Relaxed structures: amorphous SiO2/HfO2 with an oxide layer of 50% Al and 50% Pa

Each slab has the added oxide between SiO2 below and HfO2 above. Learned potentials melted, quenched and relaxed it. DFT then relaxed only its middle, for up to 12 steps.

A slab (Al4Hf24O112Pa4Si24), relaxed in r2SCAN:
168
Lattice="10.5 0 0 0 10.5 0 0 0 29" pbc="T T F"
O 8.393 4.509 5.098
O 8.244 7.063 5.088
O 7.973 9.884 5.172
O 0.347 5.81 5.309
O 7.394 2.097 5.44
O 5.726 4.216 5.573
O 3.001 4.612 5.602
Si 9.213 5.822 5.624
O 9.852 1.128 5.776
Si 8.248 0.815 5.948
Si 7.237 3.66 5.876
Si 8.273 8.459 5.929
O 0.649 3.451 6.019
Si 1.443 4.853 6.112
O 4.195 2.248 6.209
Si 4.308 3.884 6.296
O 9.821 8.393 6.366
Si 0.405 1.994 6.656
O 1.873 1.411 6.907
O 1.326 9.439 7.176
Si 3.43 1.327 7.296
O 9.158 5.789 7.251
O 7.431 8.527 7.344
O 3.8 10.243 7.401
O 7.784 0.582 7.502
O 7.485 3.846 7.489
O 1.698 5.361 7.643
Si 0.031 8.687 7.769
O 4.382 4.26 7.9
O 3.086 7.684 7.963
Si 2.68 9.255 8.024
O 10.147 2.132 8.052
Si 8.338 4.94 8.347
Si 7.905 9.722 8.383
Si 1.965 6.646 8.582
O 0.535 7.417 8.639
O 9.495 9.501 8.713
O 3.798 1.893 8.769
Si 3.411 3.447 9.059
O 1.74 3.365 9.191
O 9.61 4.333 9.2
Si 0.118 3.075 9.294
O 7.559 5.723 9.532
O 2.443 9.667 9.561
O 7.081 9.926 9.743
O 2.345 6.12 10.043
O 3.936 4.075 10.433
O 10.207 2.321 10.647
O 4.756 9.424 10.853
Si 7.675 6.303 11.049
O 6.821 7.678 10.978
Si 6.341 9.204 10.97
Si 3.142 9.581 11.006
Si 3.315 5.421 11.125
O 9.204 6.69 11.54
O 4.474 6.39 11.601
O 2.62 0.301 11.947
O 2.548 8.355 11.9
Si 9.644 2.269 12.149
O 7.001 5.42 12.237
O 8.118 2.858 12.426
O 2.531 4.88 12.447
O 6.732 9.738 12.488
O 9.567 0.712 12.572
Al 5.513 6.053 12.91
Si 9.811 7.317 12.9
O 10.407 8.852 12.858
O 0.143 3.045 13.113
Hf 1.846 9.546 13.313
O 0.483 6.439 13.56
O 5.27 1.911 13.71
O 4.796 4.692 13.84
Al 5.61 9.15 13.787
Hf 8.706 9.966 13.78
Si 3.16 4.563 13.898
O 8.59 7.672 13.942
O 5.711 7.404 14.014
Pa 6.871 3.121 14.086
O 3.963 9.684 14.069
O 2.678 3.105 14.427
O 1.616 0.768 14.543
Al 0.978 2.459 14.468
O 7.836 1.213 14.679
Si 1.309 6.656 14.941
O 2.525 5.593 14.987
O 2.117 8.118 14.988
O 6.966 9.327 14.967
Pa 3.807 1.156 15.162
O 7.282 5.43 15.258
O 9.667 9.859 15.553
Pa 7.294 7.272 15.744
O 0.098 2.94 15.87
O 5.225 0.136 16.11
O 6.213 2.902 16.072
O 0.274 6.645 16.143
Al 3.209 8.439 16.439
Hf 7.176 0.349 16.486
O 4.858 7.593 16.841
O 2.735 10.12 16.895
O 3.71 2.082 17.113
O 7.505 9.022 17.417
O 8.816 1.085 17.476
Pa 0.084 10.238 17.464
Hf 0.059 3.314 17.745
O 4.79 5.054 17.748
O 9.408 5.088 17.716
O 2.292 7.669 17.748
O 1.111 1.519 17.917
Hf 5.312 3.123 17.905
O 1.528 4.756 18.036
Si 5.247 6.554 18.097
O 6.309 1.25 18.18
O 6.931 6.529 18.209
Hf 0.427 6.552 18.161
O 9.915 8.335 18.165
Hf 2.988 0.961 18.723
O 9.047 3.023 19.072
Hf 8.211 4.878 19.338
O 3.74 2.938 19.393
O 6.62 3.457 19.432
Hf 8.085 8.438 19.351
O 4.184 10.053 19.386
O 9.523 0.04 19.507
Hf 7.816 1.387 19.46
O 4.631 7.03 19.515
Hf 2.979 8.442 19.534
O 1.592 9.966 19.451
Hf 2.385 4.406 19.798
O 9.601 6.375 19.834
O 1.009 3.096 20.057
O 1.69 6.79 20.055
O 7.189 9.962 20.224
O 7.137 7.337 20.832
O 9.407 8.504 21.08
O 8.827 4.37 21.236
O 3.721 4.884 21.341
O 6.352 1.503 21.45
Hf 10.147 10.415 21.415
O 3.739 1.505 21.5
O 9.059 1.607 21.478
O 6.25 4.95 21.459
O 3.789 8.354 21.465
O 0.967 4.977 21.683
Hf 0.298 6.973 21.666
Hf 5.229 3.231 21.836
Hf 10.397 3.175 21.943
Hf 5.335 6.764 21.866
O 1.039 1.318 22.008
O 1.061 8.922 22.213
Hf 5.136 10.444 22.179
Hf 7.91 8.186 22.538
O 5.935 8.713 22.668
Hf 7.821 4.878 22.861
O 9.214 6.61 22.874
Hf 7.689 1.565 23.014
Hf 2.515 4.98 22.986
O 8.649 10.085 22.977
Hf 2.615 1.701 23.147
Hf 2.755 8.327 23.123
O 6.583 3.317 23.344
O 3.862 3.301 23.377
O 3.94 6.593 23.385
O 6.784 6.552 23.364
O 1.486 6.736 23.427
O 9.058 3.234 23.496
O 1.384 3.31 23.548
O 3.316 10.282 23.571
O 6.073 0.621 23.754

A slab (Al4Hf24O112Pa4Si24), relaxed in r2SCAN:
168
Lattice="10.5 0 0 0 10.5 0 0 0 29" pbc="T T F"
O 4.413 2.258 5.162
O 3.94 5.146 5.212
O 2.058 3.404 5.351
O 4.41 7.723 5.466
O 2.868 0.084 5.623
O 1.858 6.798 5.621
O 5.436 10.142 5.553
Si 3.628 3.621 5.696
O 9.622 7.086 5.67
O 7.02 7.79 5.828
Si 4.308 0.776 5.911
O 0.536 1.276 5.859
Si 3.434 6.524 5.948
O 0.703 9.109 6.04
Si 5.616 8.594 6.117
O 10.113 3.799 6.192
Si 0.883 2.815 6.28
O 7.891 5.193 6.301
Si 0.564 7.515 6.298
Si 8.194 6.815 6.422
Si 1.424 10.497 6.359
O 8.135 2.381 7.013
Si 8.693 3.921 6.965
O 3.928 3.719 7.285
O 4.317 1.161 7.502
O 3.536 6.479 7.558
O 5.439 8.671 7.734
O 1.507 2.741 7.796
O 0.491 7.145 7.894
O 1.609 0.13 7.981
O 6.822 0.281 8.03
O 8.406 7.182 8.002
Si 4.563 2.6 8.239
Si 7.302 1.797 8.297
O 6.127 2.892 8.337
O 8.848 4.271 8.526
Si 1.221 1.483 8.783
Si 9.74 7.282 8.941
Si 6.03 9.64 8.884
O 10.154 1.491 9.184
Si 3.558 6.497 9.203
O 2.605 7.756 9.505
O 4.093 2.729 9.746
O 5.14 6.57 9.684
O 4.697 10.17 9.669
O 7.783 1.833 9.826
O 10.471 8.507 9.835
Si 8.784 4.743 10.048
O 6.948 8.993 10.041
O 9.604 6.136 10.088
O 1.886 1.63 10.227
O 2.958 5.4 10.296
Si 9.255 1.963 10.447
O 7.254 5 10.45
Si 1.485 8.319 10.543
O 9.469 3.528 10.896
Si 6.02 5.915 10.913
Si 3.204 2.178 10.957
O 2.356 9.622 11.051
Si 3.928 10.016 11.095
Si 6.499 8.705 11.587
O 9.322 0.972 11.686
O 3.927 0.991 11.769
Si 3.414 4.911 11.813
O 5.046 4.991 11.792
O 6.656 7.12 11.82
O 1.251 7.452 11.87
O 4.923 9.024 11.932
O 2.897 3.374 11.957
O 7.392 9.636 12.543
Si 8.734 0.036 12.86
O 2.967 5.52 13.222
O 9.895 9.499 13.171
Hf 0.263 7.826 13.551
O 9.22 6.703 13.979
O 8.307 1.022 14.064
Al 2.605 4.832 14.79
O 4.814 0.147 14.903
O 0.967 5.453 15.034
O 7.594 4.565 15.127
O 2.649 3.048 15.227
O 0.955 8.415 15.222
O 9.916 3.157 15.528
Pa 9.473 5.34 15.513
O 5.894 2.683 15.56
Pa 5.532 8.849 15.586
O 2.328 0.592 15.809
O 6.244 6.818 15.772
Hf 4.173 1.702 15.979
Pa 8.066 1.869 15.968
O 3.59 8.508 15.95
O 3.734 5.293 16.061
Al 2.063 9.352 16.101
Hf 1.067 2.199 16.295
O 6.932 0.016 16.383
O 10.082 0.773 16.456
Pa 5.901 4.832 16.497
O 7.712 3.434 17.465
O 4.403 3.35 17.588
O 9.182 6.001 17.622
O 1.2 3.894 17.725
O 5.572 8.664 17.751
O 4.454 0.766 17.866
O 1.6 9.409 17.873
O 1.589 1.363 18.116
O 8.518 9.077 18.101
Hf 3.11 5.106 18.198
O 4.978 5.96 18.169
O 1.444 6.344 18.172
O 8.373 1.142 18.275
Hf 10.129 10.379 18.38
Hf 6.796 10.186 18.466
Al 10.476 5.257 18.606
Al 2.979 0.004 18.671
Hf 4.766 2.468 19.485
Hf 8.053 2.788 19.486
O 9.942 3.725 19.482
Hf 5.132 7.558 19.502
Hf 8.505 7.582 19.541
Hf 1.631 7.839 19.533
O 3.406 8.94 19.491
Hf 1.252 2.642 19.613
O 3.038 3.717 19.699
O 6.333 3.677 19.671
O 10.363 8.832 19.712
O 6.47 1.162 19.898
O 10.331 1.099 19.992
O 10.173 6.328 20.03
O 3.246 6.419 19.959
O 6.862 6.423 19.957
O 6.757 8.885 19.96
O 3.117 1.131 20.05
O 1.436 2.3 21.642
O 4.937 2.298 21.64
O 8.438 2.298 21.64
O 4.936 7.549 21.645
O 8.441 7.548 21.648
O 1.436 7.551 21.65
O 1.438 5.025 21.842
O 4.937 5.024 21.841
O 8.44 5.023 21.84
O 1.439 10.273 21.839
O 4.939 10.272 21.837
O 8.442 10.271 21.84
Hf 3.189 0.887 22.125
Hf 6.691 0.886 22.124
Hf 10.19 0.887 22.127
Hf 3.188 6.139 22.133
Hf 6.689 6.137 22.131
Hf 10.189 6.139 22.134
Hf 4.938 3.549 23.226
Hf 8.439 3.549 23.226
Hf 1.437 3.551 23.228
Hf 1.439 8.804 23.232
Hf 4.939 8.802 23.229
Hf 8.441 8.801 23.231
O 3.19 2.256 23.596
O 6.688 2.257 23.594
O 10.186 2.255 23.599
O 3.194 7.508 23.605
O 6.686 7.509 23.599
O 10.187 7.506 23.608
O 3.187 4.697 23.656
O 6.688 4.697 23.654
O 10.188 4.696 23.656
O 3.188 9.95 23.652
O 6.69 9.949 23.651
O 10.191 9.948 23.655

A slab (Al4Hf24O112Pa4Si24), relaxed in r2SCAN:
168
Lattice="10.5 0 0 0 10.5 0 0 0 29" pbc="T T F"
O 0.461 9.756 5.022
O 0.655 1.933 5.128
O 9.621 7.134 5.218
O 3.019 0.403 5.455
O 9.746 4.379 5.522
Si 1.363 0.512 5.632
Si 9.87 8.713 5.716
O 8.379 9.39 5.706
Si 10.28 2.947 6.113
O 5.738 10.232 6.135
Si 9.252 5.818 6.165
Si 4.124 10.233 6.513
O 7.651 5.815 6.571
O 4.944 6.432 6.649
O 3.642 8.702 6.573
O 8.962 2.128 6.651
Si 7.14 9.61 6.763
O 2.16 6.698 7.112
O 1.25 0.537 7.248
O 0.056 8.493 7.169
Si 3.674 7.267 7.284
O 0.745 3.134 7.428
Si 6.43 6.566 7.363
O 6.796 8.162 7.426
O 10.139 5.967 7.522
Si 0.728 7.141 7.764
O 7.773 0.113 7.876
O 4.055 0.388 8.006
Si 8.644 1.46 8.102
Si 0.999 1.764 8.285
O 10.062 1.309 8.912
O 6.143 5.999 8.885
O 3.961 7.389 8.879
O 7.821 2.432 9.165
O 2.208 1.825 9.314
O 1.003 7.41 9.308
Si 3.538 0.878 9.445
Si 5.249 7.022 9.803
O 4.689 1.798 10.056
O 9.072 7.975 10.146
O 6.316 8.234 10.136
O 3.19 10.144 10.447
Si 0.158 7.986 10.54
Si 7.654 2.828 10.747
O 6.203 3.595 10.995
Si 7.687 7.903 10.958
O 0.696 9.444 10.969
Si 4.775 2.84 11.289
O 8.884 3.805 11.307
O 4.85 6.415 11.254
O 3.428 3.7 11.471
Si 2.092 9.983 11.635
O 7.419 6.436 11.677
O 0.438 6.965 11.724
O 7.654 1.563 11.751
O 7.787 8.991 12.159
O 1.808 0.892 12.35
Si 5.976 6.27 12.437
O 4.818 1.989 12.665
Al 2.22 3.746 12.705
O 2.605 8.875 12.745
O 0.546 3.044 12.783
Si 9.585 3.888 12.785
O 2.1 5.467 13.165
Si 0.718 6.318 13.153
O 5.542 10.031 13.211
Al 8.005 1.65 13.436
O 5.573 5.039 13.405
O 9.943 5.351 13.35
Si 6.737 8.976 13.375
O 5.967 7.546 13.486
Al 0.633 1.229 13.598
O 9.429 0.637 13.755
Si 5.106 0.951 13.827
O 8.668 3.191 13.893
Si 1.966 8.68 14.236
O 2.877 3.342 14.337
O 0.794 7.505 14.251
O 1.035 10.002 14.439
O 6.531 1.538 14.487
O 7.59 9.248 14.737
O 3.871 0.825 14.85
Pa 4.142 4.98 14.995
O 0.809 1.821 15.341
O 2.995 8.3 15.382
Pa 9.655 9.972 15.694
Hf 2.812 2.066 15.996
O 8.055 6.897 16.002
O 5.014 6.563 16.07
O 4.712 3.125 16.221
O 8.64 1.397 16.288
O 2.64 5.598 16.259
Hf 6.654 2.159 16.522
O 10.304 4.852 16.471
Pa 6.543 8.244 16.606
O 7.656 3.868 16.696
O 5.852 10.426 16.657
Hf 10.042 2.899 16.763
Al 3.464 7.367 16.795
O 0.69 9.756 17.05
O 8.379 9.434 17.318
O 1.536 3.168 17.383
Hf 8.567 5.567 17.378
O 4.629 8.48 17.674
O 3.102 1.11 17.834
Hf 1.416 5.199 18.054
O 2.463 7.047 18.239
O 7.092 6.847 18.322
O 6.614 1.489 18.401
Hf 4.866 0.063 18.478
O 10.128 1.155 18.543
O 10.18 6.383 18.473
O 9.383 3.676 18.602
O 3.419 4.536 18.784
Hf 1.448 10.499 18.775
Hf 8.125 0.188 19.062
O 6.341 9.568 19.429
O 3.286 9.685 19.507
Pa 3.119 2.942 19.89
O 1.198 3.99 19.886
O 0.949 8.998 19.866
O 8.635 8.969 19.992
Hf 10.136 2.59 20.075
Hf 10.099 7.538 20.137
Hf 6.795 7.704 20.13
Hf 3.01 7.789 20.059
O 4.559 1.498 20.201
O 1.413 1.414 20.414
O 4.865 7.007 20.499
O 8.542 1.379 20.6
O 1.425 6.606 20.644
O 8.363 6.504 20.663
O 3.13 2.607 22.241
O 6.632 2.608 22.242
O 10.133 2.606 22.244
O 3.134 7.857 22.239
O 6.636 7.859 22.238
O 10.136 7.859 22.238
O 3.132 0.08 22.434
O 6.635 0.082 22.436
O 10.133 0.079 22.438
O 3.134 5.331 22.437
O 6.631 5.33 22.436
O 10.13 5.33 22.438
Hf 1.382 1.194 22.726
Hf 4.884 1.195 22.723
Hf 8.384 1.196 22.727
Hf 1.382 6.444 22.722
Hf 4.883 6.446 22.723
Hf 8.38 6.444 22.724
Hf 3.132 3.858 23.826
Hf 6.63 3.858 23.826
Hf 10.131 3.858 23.828
Hf 3.132 9.108 23.824
Hf 6.634 9.109 23.824
Hf 10.133 9.106 23.825
O 1.383 2.562 24.199
O 4.882 2.562 24.196
O 8.384 2.563 24.199
O 1.382 5.004 24.249
O 1.382 7.812 24.193
O 4.885 7.814 24.194
O 8.383 7.813 24.195
O 4.882 10.254 24.248
O 4.882 5.004 24.251
O 8.379 5.004 24.252
O 1.383 10.254 24.251
O 8.382 10.255 24.253

A slab (Al4Hf24O112Pa4Si24), relaxed in r2SCAN:
168
Lattice="10.5 0 0 0 10.5 0 0 0 29" pbc="T T F"
O 3.448 8.718 5.187
O 0.634 7.739 5.342
O 6.03 9.548 5.317
O 8.596 8.468 5.675
O 4.009 0.845 5.783
O 7.993 0.663 5.948
Si 2.166 7.961 5.913
Si 4.506 9.771 5.898
O 9.42 3.087 6.067
O 2.666 6.396 6.139
Si 7.485 9.611 6.09
O 9.349 5.873 6.158
Si 9.773 7.464 6.231
O 10.472 0.589 6.333
O 3.148 3.468 6.25
Si 9.185 1.55 6.626
Si 3.411 1.947 6.846
Si 2.521 4.906 6.847
Si 9.834 4.478 6.872
O 0.948 4.583 7.021
O 1.863 9.152 7.027
Si 1.078 0.036 7.388
O 2.069 1.305 7.504
O 4.611 9.432 7.496
O 7.209 9.273 7.652
O 10.144 7.732 7.808
O 4.399 2.02 8.143
O 8.902 1.745 8.226
O 3.348 5.159 8.204
O 9.188 4.302 8.361
Si 5.838 8.989 8.45
O 0.243 10.16 8.728
O 5.655 7.423 8.839
Si 10.192 8.69 9.114
Si 4.225 6.447 9.176
Si 9.16 2.951 9.262
O 2.947 7.459 9.374
Si 4.332 2.421 9.716
O 8.751 8.971 9.765
O 5.367 3.655 9.943
O 5.647 9.63 9.895
O 0.108 2.744 9.961
O 2.753 2.462 10.199
O 7.953 2.919 10.31
O 0.61 8.06 10.267
O 4.996 1.376 10.726
O 4.659 6.085 10.668
Si 1.967 7.28 10.659
Si 1.317 2.337 10.936
Si 6.716 3.815 10.867
O 1.549 5.701 10.873
O 7.215 5.306 10.975
Si 5.735 0.057 11.202
Si 8.17 9.2 11.238
O 7.363 0.111 11.462
Al 6.178 6.588 11.471
O 0.939 0.872 11.61
O 7.25 7.99 11.656
O 2.477 7.791 12.095
O 1.341 3.393 12.184
O 9.495 9.36 12.249
Si 1.204 5.002 12.27
O 6.387 3.235 12.381
O 5.013 10.155 12.578
Si 0.228 10.406 12.683
O 10.202 5.37 12.796
O 5.724 6.537 13.158
O 2.199 5.503 13.498
O 1.195 9.515 13.586
Si 7.051 2.912 13.786
O 9.863 0.633 13.874
O 8.655 3.072 13.898
Hf 2.187 7.824 14.052
Al 5.555 10.39 14.184
O 6.668 1.361 14.267
Si 9.808 5.765 14.323
Si 5.601 7.52 14.371
O 10.477 7.285 14.523
O 4.148 8.224 14.524
O 6.616 8.898 14.451
O 8.258 5.856 14.67
Pa 8.949 9.016 14.84
O 1.619 2.432 15.094
O 6.399 3.734 15.089
Hf 2.142 4.503 15.315
O 0.075 4.666 15.322
Pa 10.01 2.274 15.367
O 4.715 0.581 15.645
O 5.734 6.639 15.736
Al 6.947 5.353 15.758
O 2.441 6.484 15.891
O 2.37 9.17 15.856
O 8.509 0.076 16.033
Hf 6.273 1.826 16.378
O 8.473 7.909 16.392
Pa 2.545 0.577 16.581
O 3.335 3.892 16.625
O 0.378 0.7 16.662
O 8.27 2.619 16.68
Pa 3.72 7.598 17.237
O 7.429 5.253 17.455
O 5.306 8.764 17.637
O 0.076 2.941 17.719
O 5.379 2.871 17.786
O 6.802 0.722 17.914
O 10.38 9.053 17.916
Hf 9.038 0.448 18.076
O 4.565 5.71 18.099
O 10.024 5.759 18.137
O 2.654 1.787 18.27
Al 3.935 3.977 18.296
Hf 8.842 3.966 18.328
Hf 9.016 7.554 18.315
O 2.745 9.667 18.297
O 2.163 7.244 18.848
O 8.188 9.462 19.052
O 8.444 2.003 19.217
O 2.321 4.216 19.191
Hf 1.11 2.466 19.356
Hf 6.137 5.709 19.414
O 7.413 7.236 19.398
Hf 1.178 9.115 19.392
Hf 6.19 9.178 19.422
Hf 6.386 2.221 19.515
Hf 1.023 5.726 19.515
O 0.229 0.536 19.675
O 7.422 4.138 19.739
O 4.916 3.889 19.948
O 5.334 0.477 20.013
O 10.305 4.018 20.001
O 10.362 7.517 20.003
O 5.02 7.551 20
O 1.022 2.261 21.61
O 6.272 2.251 21.611
O 1.024 5.75 21.605
O 6.274 5.753 21.608
O 6.275 9.247 21.611
O 1.024 9.253 21.61
O 3.747 2.251 21.804
O 8.995 2.256 21.802
O 3.749 5.751 21.801
O 8.998 5.753 21.798
O 3.748 9.25 21.802
O 9 9.256 21.804
Hf 4.863 0.5 22.095
Hf 10.112 0.506 22.094
Hf 4.863 4.002 22.094
Hf 10.115 4.005 22.092
Hf 4.867 7.5 22.094
Hf 10.115 7.502 22.089
Hf 2.278 2.252 23.193
Hf 7.529 2.253 23.194
Hf 2.279 5.75 23.19
Hf 7.532 5.751 23.192
Hf 2.28 9.249 23.192
Hf 7.53 9.251 23.193
O 0.986 0.508 23.564
O 3.426 0.499 23.617
O 6.235 0.502 23.564
O 8.676 0.504 23.619
O 0.987 4.008 23.567
O 3.429 4.001 23.618
O 6.238 4.005 23.564
O 8.679 4.003 23.617
O 0.988 7.502 23.561
O 3.428 7.5 23.618
O 6.239 7.503 23.568
O 8.68 7.501 23.614

A slab (Al4Hf24O112Pa4Si24), relaxed in r2SCAN:
168
Lattice="10.5 0 0 0 10.5 0 0 0 29" pbc="T T F"
O 0.962 0.732 5.221
O 6.463 9.793 5.168
O 8.982 10.395 5.228
O 3.79 0.089 5.449
O 8.366 7.775 5.405
O 9.45 2.54 5.469
O 7.145 3.904 5.548
Si 7.912 9.303 5.746
Si 9.97 1.032 5.829
O 9.337 5.275 5.778
O 4.889 5.607 5.852
O 4.597 8.189 5.896
Si 5.062 9.721 6.006
Si 2.286 0.317 6.085
O 4.737 3.018 6.091
Si 8.681 3.822 6.116
Si 5.747 4.28 6.283
Si 9.066 6.73 6.46
Si 4.341 6.861 6.757
O 0.046 7.358 6.79
O 1.889 9.407 6.797
O 2.49 1.681 6.959
O 2.732 6.909 7.102
Si 3.699 2.698 7.281
O 9.979 0.842 7.445
Si 1.471 7.931 7.354
O 7.829 9.237 7.38
O 5.452 10.163 7.545
O 8.748 3.639 7.736
O 8.011 6.479 7.72
O 3.157 4.156 7.822
O 6.177 4.528 7.834
O 5.326 6.929 8.066
Si 6.609 5.971 8.441
Si 6.807 9.943 8.435
O 4.516 2.015 8.5
O 0.675 4.201 8.46
O 1.147 8.013 8.897
Si 9.634 0.724 9.042
Si 9.725 3.72 9.015
Si 2.163 4.301 9.141
O 8.018 0.345 9.169
O 9.803 2.226 9.669
O 5.884 9.537 9.781
O 2.977 9.666 9.789
O 0.239 10.232 9.835
Si 4.174 2.378 10.046
O 9.266 4.89 10.027
O 6.837 5.944 10.004
Si 1.454 9.097 10.024
O 2.65 3.02 10.069
O 2.238 5.638 10.101
Si 4.444 9.912 10.501
O 5.177 3.517 10.582
O 4.375 0.998 10.874
Si 8.073 5.463 10.962
O 1.548 8.065 11.311
Si 1.725 6.422 11.457
O 7.552 4.124 11.722
O 4.402 8.987 11.844
O 8.308 6.744 11.885
Si 5.978 3.845 11.953
O 0.392 5.795 12.127
O 5.434 5.223 12.615
O 2.679 6.047 12.824
O 5.769 2.576 12.892
Al 7.781 7.744 13.148
O 8.239 9.423 13.316
Si 4.717 8.961 13.419
Al 1.118 5.422 13.663
O 6 7.906 13.677
O 9.726 1.128 13.978
O 1.173 3.696 14.046
O 4.932 10.415 13.991
Hf 4.527 5.882 14.17
Si 8.518 0.135 14.332
O 3.638 8.065 14.326
Al 10.2 2.708 14.546
Hf 5.251 1.826 14.585
O 7.28 1.198 14.717
O 8.125 6.924 14.72
O 4.409 3.896 14.784
O 9.085 4.027 14.854
O 0.417 6.279 15.129
O 3.295 1.661 15.302
O 2.815 5.688 15.395
Pa 2.548 3.405 15.837
Hf 9.197 5.629 15.899
O 8.4 9.915 15.87
O 5.64 6.281 15.975
O 0.48 2.344 16.101
Pa 2.248 7.655 16.064
Pa 6.85 8.15 16.127
O 0.723 9.169 16.077
Al 7.243 0.911 16.503
O 5.903 2.202 16.604
O 5.979 10.09 16.577
O 4.337 8.095 17.067
O 8.418 7.166 17.24
O 1.287 4.168 17.586
Si 0.648 9.605 17.644
O 8.443 1.496 17.686
O 9.074 4.377 17.72
O 4.02 4.287 17.817
O 2.432 6.643 17.87
Hf 10.286 2.643 17.974
Hf 4.812 6.246 18.042
O 2.272 9.267 17.982
O 3.594 1.081 18.092
O 0.517 0.625 18.154
Hf 4.654 9.787 18.197
O 6.441 8.24 18.448
Hf 5.073 2.534 18.464
O 10.428 8.395 18.482
O 6.447 5.466 18.711
O 6.017 0.613 18.955
Hf 8.421 7.98 19.192
Hf 7.98 4.524 19.467
Pa 2.27 4.59 19.479
Hf 7.812 1.145 19.609
O 1.19 2.623 19.559
O 6.642 2.942 19.613
Hf 2.19 0.822 19.657
Hf 1.974 8.01 19.739
O 9.158 2.75 19.941
O 3.877 6.338 19.916
O 8.679 9.834 19.928
O 8.913 6.263 20.033
O 3.821 9.62 20.022
O 3.763 2.811 20.054
O 1.144 6.191 20.08
O 1.222 9.753 20.335
O 2.681 1.019 21.69
O 7.934 1.025 21.676
O 2.682 4.508 21.697
O 7.934 4.521 21.676
O 2.684 8.007 21.689
O 7.936 8.018 21.673
O 5.205 1.021 21.873
O 10.459 1.021 21.885
O 5.207 4.519 21.879
O 10.46 4.519 21.888
O 5.208 8.017 21.87
O 10.462 8.021 21.88
Hf 4.087 2.769 22.175
Hf 9.343 2.771 22.168
Hf 4.089 6.267 22.174
Hf 9.345 6.271 22.164
Hf 4.091 9.767 22.167
Hf 9.346 9.771 22.165
Hf 1.427 1.017 23.276
Hf 6.675 1.021 23.258
Hf 1.425 4.516 23.281
Hf 6.678 4.521 23.261
Hf 1.426 8.016 23.274
Hf 6.678 8.02 23.256
O 7.965 2.774 23.633
O 2.717 6.265 23.649
O 7.966 6.274 23.628
O 2.718 9.762 23.637
O 7.965 9.771 23.626
O 0.274 2.768 23.705
O 2.718 2.761 23.654
O 5.526 2.77 23.695
O 0.274 6.271 23.701
O 5.527 6.274 23.695
O 0.275 9.768 23.702
O 5.526 9.771 23.688
